Relaxed structures: Fm-3m Au(100) on I41/amd In2S3(001)

13 cells of Au(100) on 2 of In2S3(001), with [05-1] along [1-10]; the film is strained by +3.1% and +3.1% in the plane and −5.8% along its normal. The learned potential PET-MAD placed the film on the substrate, for up to three pairs of terminations. DFT then relaxed up to 6 Å on each side of the interface, with the rest of the substrate held and the rest of the film rigid, and the same atoms of each slab alone.

The interface (Au78In48S72), relaxed in r2SCAN+rVV10:
198
Lattice="7.6427 7.6427 0 -7.6427 7.6427 0 0 0 48" pbc="T T F"
S -2.12 3.818 6.938
S 2.119 3.824 6.936
S -2.12 11.461 6.938
S 2.119 11.466 6.936
S -5.581 7.64 7.374
S -2.067 7.642 7.375
S 2.061 7.64 7.374
S 5.576 7.642 7.375
In -3.822 5.731 7.498
In 3.82 5.731 7.498
In -3.825 9.553 7.501
In 3.817 9.553 7.501
In -0.001 3.821 8.267
In -0.001 11.464 8.267
S 0.002 1.899 9.919
S -0.001 5.744 9.917
In -5.812 7.642 9.913
In -1.829 7.644 9.913
In 1.831 7.642 9.913
In 5.814 7.644 9.913
S 0.002 9.542 9.919
S -0.001 13.387 9.917
S -3.822 5.841 10.024
S 3.821 5.841 10.024
S -3.82 9.446 10.025
S 3.823 9.446 10.025
In -3.821 3.821 11.404
In 3.821 3.821 11.404
S -5.802 7.643 12.473
S -1.841 7.643 12.473
S 1.841 7.643 12.473
S 5.802 7.643 12.473
In 0 1.763 12.605
In 0 5.88 12.605
In 0 9.406 12.605
In 0 13.522 12.605
S -1.741 3.821 12.748
S 1.741 3.821 12.748
S -1.741 11.464 12.748
S 1.741 11.464 12.748
S 0 2.08 15.226
S 0 5.562 15.226
S 0 9.723 15.226
S 0 13.205 15.226
In -2.058 3.821 15.369
In 2.058 3.821 15.369
In -2.058 11.464 15.369
In 2.058 11.464 15.369
S -3.821 5.662 15.501
S 3.821 5.662 15.501
S -3.821 9.623 15.501
S 3.821 9.623 15.501
In 0 0 16.57
In 0 7.643 16.57
S -1.961 3.821 18.018
S 1.961 3.821 18.018
In -3.821 5.732 18.048
In 3.821 5.732 18.048
In -3.821 9.553 18.048
In 3.821 9.553 18.048
S -1.961 11.464 18.018
S 1.961 11.464 18.018
S -5.682 7.643 18.077
S -1.961 7.643 18.077
S 1.961 7.643 18.077
S 5.682 7.643 18.077
In 0 3.821 19.526
In 0 11.464 19.526
S -3.821 5.802 20.595
S 3.821 5.802 20.595
S -3.821 9.484 20.595
S 3.821 9.484 20.595
In -5.584 7.643 20.727
In -2.058 7.643 20.727
In 2.058 7.643 20.727
In 5.584 7.643 20.727
S 0 1.741 20.87
S 0 5.902 20.87
S 0 9.384 20.87
S 0 13.544 20.87
S -5.902 7.643 23.348
S -1.741 7.643 23.348
S 1.741 7.643 23.348
S 5.902 7.643 23.348
In 0 2.058 23.491
In 0 5.584 23.491
In 0 9.701 23.491
In 0 13.227 23.491
S -1.841 3.821 23.623
S 1.841 3.821 23.623
S -1.841 11.464 23.623
S 1.841 11.464 23.623
In -3.822 7.638 24.717
In 3.821 7.641 24.726
S -0.013 1.945 26.111
In -1.905 3.842 26.143
In 1.906 3.801 26.143
S 0.014 5.697 26.111
S 0.02 9.648 26.136
S -0.02 13.279 26.137
S 3.825 5.659 26.249
S 3.819 9.626 26.244
In -1.922 11.431 26.156
In 1.922 11.496 26.157
S -3.819 5.706 26.289
S -3.825 9.575 26.283
In 7.616 7.622 27.614
In 0.024 7.663 27.614
S -1.883 3.831 28.672
S 1.882 3.807 28.672
S -2.076 11.428 28.778
S 2.078 11.49 28.781
In 3.736 5.61 28.906
In 3.909 9.667 28.897
In -3.699 5.687 28.978
S 5.576 7.575 29.033
S 2.07 7.706 29.023
In -3.946 9.59 28.963
S -5.69 7.537 29.093
S -1.958 7.739 29.089
Au -1.41 11.061 31.192
Au 1.378 11.811 31.186
Au 5.507 6.382 31.285
Au -6.898 7.13 31.257
Au -0.758 8.099 31.259
Au 2.116 8.854 31.282
Au 0.221 2.38 31.448
Au -0.227 5.206 31.444
Au -3.236 4.802 31.525
Au 2.666 5.688 31.469
Au -3.826 7.606 31.546
Au 4.964 9.547 31.465
Au -4.415 10.42 31.524
Au 0.283 9.973 33.171
Au -0.298 12.902 33.17
Au 4.523 4.656 33.275
Au -5.137 5.832 33.301
Au 0.911 7.082 33.265
Au 3.813 7.617 33.279
Au 6.717 8.148 33.265
Au -2.521 9.389 33.303
Au 3.104 10.573 33.272
Au -1.486 3.533 33.391
Au 1.477 4.052 33.39
Au -1.977 6.487 33.37
Au -5.674 8.737 33.368
Au -3.288 4.676 35.215
Au 2.653 5.857 35.216
Au 5.581 6.436 35.225
Au -3.828 7.612 35.211
Au 2.049 8.792 35.225
Au 4.976 9.371 35.216
Au -4.368 10.55 35.216
Au -1.437 11.159 35.229
Au 1.423 11.711 35.23
Au 0.268 2.303 35.263
Au -0.28 5.279 35.264
Au -6.803 6.999 35.258
Au -0.853 8.228 35.26
Au -1.476 3.498 37.163
Au 1.463 4.086 37.163
Au 4.403 4.673 37.163
Au -5.004 5.849 37.163
Au -2.064 6.437 37.163
Au 0.875 7.025 37.163
Au 3.815 7.613 37.163
Au 6.754 8.201 37.163
Au -5.592 8.789 37.163
Au -2.652 9.377 37.163
Au 0.287 9.965 37.163
Au 3.227 10.553 37.163
Au -0.3 12.904 37.163
Au 0.288 2.319 39.124
Au -3.24 4.671 39.124
Au -0.3 5.259 39.124
Au 2.639 5.847 39.124
Au 5.579 6.434 39.124
Au -6.767 7.022 39.124
Au -3.828 7.61 39.124
Au -0.888 8.198 39.124
Au 2.051 8.786 39.124
Au 4.991 9.374 39.124
Au -4.415 10.55 39.124
Au -1.476 11.138 39.124
Au 1.464 11.726 39.124
Au -1.474 3.497 41.042
Au 1.466 4.085 41.042
Au 4.405 4.673 41.042
Au -5.001 5.848 41.042
Au -2.062 6.436 41.042
Au 0.878 7.024 41.042
Au 3.817 7.612 41.042
Au 6.757 8.2 41.042
Au -5.589 8.788 41.042
Au -2.65 9.376 41.042
Au 0.29 9.964 41.042
Au 3.229 10.552 41.042
Au -0.298 12.903 41.042

The strained slab of Fm-3m Au(100) alone (Au78), relaxed in r2SCAN+rVV10:
78
Lattice="7.6427 7.6427 0 -7.6427 7.6427 0 0 0 23.04" pbc="T T F"
Au 0.286 2.318 6.758
Au -3.241 4.67 6.758
Au -0.302 5.258 6.758
Au 2.638 5.846 6.758
Au 5.577 6.434 6.758
Au -6.769 7.022 6.758
Au -3.829 7.61 6.758
Au -0.89 8.197 6.758
Au 2.05 8.785 6.758
Au 4.99 9.373 6.758
Au -4.417 10.549 6.758
Au -1.477 11.137 6.758
Au 1.462 11.725 6.758
Au -1.478 3.494 8.652
Au 1.462 4.082 8.652
Au 4.401 4.67 8.652
Au -5.005 5.846 8.652
Au -2.065 6.434 8.652
Au 0.874 7.022 8.652
Au 3.814 7.61 8.652
Au 6.753 8.197 8.652
Au -5.593 8.785 8.652
Au -2.653 9.373 8.652
Au 0.286 9.961 8.652
Au 3.226 10.549 8.652
Au -0.302 12.901 8.652
Au 0.286 2.319 10.572
Au -3.241 4.67 10.572
Au -0.302 5.258 10.572
Au 2.638 5.846 10.572
Au 5.577 6.434 10.572
Au -6.769 7.022 10.572
Au -3.829 7.61 10.572
Au -0.89 8.198 10.572
Au 2.05 8.785 10.572
Au 4.989 9.373 10.572
Au -4.417 10.549 10.572
Au -1.478 11.137 10.572
Au 1.462 11.725 10.572
Au -1.478 3.494 12.497
Au 1.462 4.082 12.497
Au 4.401 4.67 12.497
Au -5.005 5.846 12.497
Au -2.066 6.434 12.497
Au 0.874 7.022 12.497
Au 3.813 7.609 12.497
Au 6.753 8.197 12.497
Au -5.593 8.785 12.497
Au -2.654 9.373 12.497
Au 0.286 9.961 12.497
Au 3.225 10.549 12.497
Au -0.302 12.901 12.497
Au 0.286 2.316 14.459
Au -3.241 4.667 14.459
Au -0.302 5.255 14.459
Au 2.638 5.843 14.459
Au 5.577 6.431 14.459
Au -6.769 7.019 14.459
Au -3.829 7.607 14.459
Au -0.89 8.195 14.459
Au 2.05 8.783 14.459
Au 4.989 9.37 14.459
Au -4.417 10.546 14.459
Au -1.478 11.134 14.459
Au 1.462 11.722 14.459
Au -1.476 3.493 16.377
Au 1.464 4.081 16.377
Au 4.403 4.669 16.377
Au -5.003 5.845 16.377
Au -2.064 6.433 16.377
Au 0.876 7.021 16.377
Au 3.815 7.609 16.377
Au 6.755 8.197 16.377
Au -5.591 8.785 16.377
Au -2.651 9.372 16.377
Au 0.288 9.96 16.377
Au 3.228 10.548 16.377
Au -0.3 12.9 16.377
